Relaxed structures: Al0.25Ga0.75Sb/GaAs0.125Sb0.875 on InAs(001)

Each layer is strained to the substrate's lattice, and an alloy is one quasirandom cell.

A superlattice of the two layers (Al7As4Ga41Sb44), relaxed in r2SCAN:
96
Lattice="8.6069 0 0 0 8.6069 0 0 0 36.5499" pbc="T T T"
Ga 4.308 0.101 0.727
Ga 4.281 4.2 0.684
Al 8.604 0.008 0.82
Ga 0.021 4.297 0.766
Sb 2.183 0.022 2.308
Sb 6.424 0.025 2.322
Sb 2.173 4.281 2.29
Sb 6.435 4.28 2.258
Ga 6.421 6.44 3.811
Al 2.178 6.451 3.825
Al 2.155 2.156 3.87
Ga 6.447 2.17 3.861
Sb 8.591 6.452 5.345
Sb 4.312 2.16 5.413
Sb 8.594 2.157 5.401
Sb 4.313 6.449 5.399
Ga 4.31 4.309 6.942
Ga 8.598 4.319 6.92
Ga 4.312 8.603 6.935
Ga 8.596 8.594 6.915
Sb 2.148 4.315 8.457
Sb 6.457 4.308 8.471
Sb 2.147 8.596 8.46
Sb 6.459 8.604 8.474
Al 2.15 2.158 10.009
Ga 6.453 2.156 10.004
Ga 2.153 6.449 10.009
Ga 6.454 6.452 10.006
Sb 8.6 6.446 11.542
Sb 4.317 2.158 11.561
Sb 8.591 2.165 11.551
Sb 4.31 6.451 11.551
Ga 4.326 4.31 13.11
Ga 8.587 4.309 13.099
Ga 4.314 8.602 13.088
Al 8.599 8.606 13.083
Sb 2.148 4.31 14.611
Sb 2.156 8.602 14.614
Sb 6.453 8.599 14.644
Sb 6.462 4.311 14.69
Ga 6.454 2.124 16.205
Al 2.155 2.154 16.15
Al 2.141 6.454 16.173
Ga 6.468 6.483 16.229
Sb 0.018 2.13 17.723
Sb 4.288 2.133 17.72
Sb 4.288 6.476 17.727
Sb 0.018 6.476 17.78
Ga 4.306 4.303 19.211
Ga 0.102 0.03 19.341
Ga 4.209 0.002 19.299
Ga 0 4.274 19.254
As 2.178 0.023 20.767
Sb 6.437 0.018 20.758
Sb 2.175 4.288 20.752
Sb 6.434 4.278 20.761
Ga 2.243 2.067 22.247
Ga 6.452 6.457 22.239
Ga 2.168 6.55 22.161
Ga 6.353 2.14 22.325
Sb 0.01 2.135 23.727
As 4.285 2.131 23.73
Sb 0.021 6.47 23.72
Sb 4.293 6.468 23.732
Ga 4.302 0.096 25.184
Ga 4.291 4.201 25.164
Ga 0.012 4.301 25.238
Ga 0.001 0.001 25.258
Sb 2.167 0.014 26.749
Sb 6.441 0.017 26.747
Sb 2.167 4.285 26.745
Sb 6.441 4.285 26.754
Ga 6.461 2.133 28.313
Ga 2.152 2.151 28.283
Ga 2.167 6.452 28.262
Ga 6.437 6.474 28.285
Sb 0.022 2.137 29.828
Sb 4.288 2.133 29.82
Sb 0.016 6.47 29.822
Sb 4.285 6.475 29.821
Ga 0.003 4.292 31.337
Ga 4.301 4.304 31.302
Ga 0.103 0.014 31.411
Ga 4.206 0.001 31.391
As 2.172 0.017 32.848
Sb 6.441 0.013 32.841
Sb 2.173 4.294 32.842
Sb 6.433 4.284 32.844
Ga 2.239 2.064 34.325
Ga 6.453 6.456 34.328
Ga 2.163 6.553 34.251
Ga 6.346 2.142 34.405
Sb 0.006 2.138 35.806
As 4.278 2.127 35.808
Sb 0.02 6.471 35.813
Sb 4.291 6.475 35.819
